Relaxed structures: Ce(001) on YF3(010) (β-YF3 structure)

The metal film is strained to fit the substrate, and the learned potential PET-MAD placed it. DFT then relaxed the substrate's upper half and the film's two nearest planes, with the rest of the film rigid.

The strained film alone (32 Ce atoms), relaxed in r2SCAN+rVV10:
32
Lattice="0 6.3644 0 -13.0405 0 0 0 0 33.1213" pbc="T T F"
Ce -10.171 2.353 20.426
Ce -7.411 2.365 20.426
Ce -0.893 2.74 20.43
Ce -3.658 2.751 20.424
Ce -3.65 5.548 20.437
Ce -0.889 5.538 20.425
Ce -10.168 5.916 20.429
Ce -7.408 5.925 20.426
Ce -12.128 0.964 22.729
Ce -5.463 0.958 22.706
Ce -11.984 4.144 22.722
Ce -5.609 4.144 22.704
Ce -2.269 0.963 22.837
Ce -8.797 4.14 22.846
Ce -8.79 0.962 23.01
Ce -2.268 4.146 23.015
Ce -10.421 2.557 25.198
Ce -7.161 2.557 25.198
Ce -3.901 2.557 25.198
Ce -0.641 2.557 25.198
Ce -10.421 5.739 25.198
Ce -7.161 5.739 25.198
Ce -3.901 5.739 25.198
Ce -0.641 5.739 25.198
Ce -12.051 0.966 27.509
Ce -8.791 0.966 27.509
Ce -5.531 0.966 27.509
Ce -2.271 0.966 27.509
Ce -12.051 4.148 27.509
Ce -8.791 4.148 27.509
Ce -5.531 4.148 27.509
Ce -2.271 4.148 27.509

The substrate's slab alone (72 F and 24 Y atoms), relaxed in r2SCAN+rVV10:
96
Lattice="0 6.3644 0 -13.0405 0 0 0 0 33.1213" pbc="T T F"
F -9.301 1.011 5.5
F -4.954 1.011 5.5
F -0.607 1.011 5.5
F -10.264 4.194 5.5
F -5.917 4.194 5.5
F -1.57 4.194 5.5
F -11.323 0.136 6.714
F -6.976 0.136 6.714
F -2.629 0.136 6.714
F -12.589 3.318 6.714
F -8.242 3.318 6.714
F -3.895 3.318 6.714
Y -10.521 2.38 6.757
Y -6.174 2.38 6.757
Y -1.827 2.38 6.757
Y -9.043 5.563 6.757
Y -4.697 5.563 6.757
Y -0.35 5.563 6.757
F -9.253 1.054 8.074
F -4.906 1.054 8.074
F -0.559 1.054 8.074
F -10.311 4.236 8.074
F -5.964 4.236 8.074
F -1.617 4.236 8.074
F -11.397 2.139 8.891
F -7.05 2.139 8.891
F -2.703 2.139 8.891
F -12.514 5.321 8.892
F -8.167 5.321 8.892
F -3.82 5.321 8.892
Y -12.759 0.831 10.19
Y -8.412 0.831 10.19
Y -4.065 0.831 10.19
F -9.072 3.042 10.198
F -4.725 3.042 10.198
F -0.378 3.042 10.198
Y -11.15 4.013 10.191
Y -6.803 4.013 10.191
Y -2.457 4.013 10.191
F -10.491 6.225 10.198
F -6.144 6.225 10.198
F -1.797 6.225 10.198
F -11.381 2.126 11.468
F -7.034 2.126 11.468
F -2.687 2.126 11.468
F -12.527 5.308 11.468
F -8.18 5.308 11.468
F -3.833 5.308 11.468
F -9.207 1.056 12.332
F -4.861 1.056 12.332
F -0.514 1.056 12.332
F -10.353 4.239 12.332
F -6.007 4.239 12.332
F -1.66 4.239 12.332
F -11.245 0.137 13.6
F -6.898 0.137 13.6
F -2.551 0.137 13.6
Y -10.586 2.349 13.607
Y -6.239 2.349 13.607
Y -1.892 2.349 13.607
F -12.664 3.32 13.6
F -8.317 3.32 13.6
F -3.971 3.32 13.6
Y -8.977 5.531 13.607
Y -4.63 5.531 13.607
Y -0.283 5.531 13.607
F -9.223 1.04 14.906
F -4.876 1.04 14.906
F -0.53 1.04 14.906
F -10.34 4.222 14.906
F -5.994 4.222 14.906
F -1.647 4.222 14.906
F -11.426 2.123 15.72
F -7.08 2.123 15.72
F -2.733 2.123 15.72
F -12.485 5.306 15.72
F -8.138 5.306 15.72
F -3.791 5.306 15.72
Y -12.694 0.795 17.037
Y -8.347 0.795 17.037
Y -4 0.795 17.037
Y -11.218 3.978 17.036
Y -6.871 3.978 17.036
Y -2.524 3.978 17.036
F -9.149 3.04 17.08
F -4.803 3.04 17.08
F -0.456 3.04 17.08
F -10.415 6.222 17.08
F -6.068 6.222 17.08
F -1.721 6.222 17.08
F -11.474 2.165 18.293
F -7.128 2.165 18.293
F -2.781 2.165 18.293
F -12.437 5.347 18.293
F -8.09 5.347 18.293
F -3.743 5.347 18.293

The strained film alone (32 Ce atoms), relaxed in r2SCAN+rVV10:
32
Lattice="0 6.3644 0 -13.0405 0 0 0 0 33.1213" pbc="T T F"
Ce -10.157 0.125 20.017
Ce -7.392 0.13 20.026
Ce -3.642 0.506 20.033
Ce -0.865 0.503 20.041
Ce -3.635 3.31 20.009
Ce -0.874 3.315 20.013
Ce -10.153 3.688 20.018
Ce -7.396 3.685 20.019
Ce -11.963 1.913 22.305
Ce -5.599 1.921 22.304
Ce -12.118 5.087 22.331
Ce -5.44 5.082 22.32
Ce -8.758 1.903 22.422
Ce -2.244 5.086 22.429
Ce -2.26 1.916 22.586
Ce -8.78 5.098 22.599
Ce -10.402 0.316 24.787
Ce -7.142 0.316 24.787
Ce -3.882 0.316 24.787
Ce -0.622 0.316 24.787
Ce -10.402 3.499 24.787
Ce -7.142 3.499 24.787
Ce -3.882 3.499 24.787
Ce -0.622 3.499 24.787
Ce -12.032 1.907 27.098
Ce -8.772 1.907 27.098
Ce -5.512 1.907 27.098
Ce -2.252 1.907 27.098
Ce -12.032 5.09 27.098
Ce -8.772 5.09 27.098
Ce -5.512 5.09 27.098
Ce -2.252 5.09 27.098
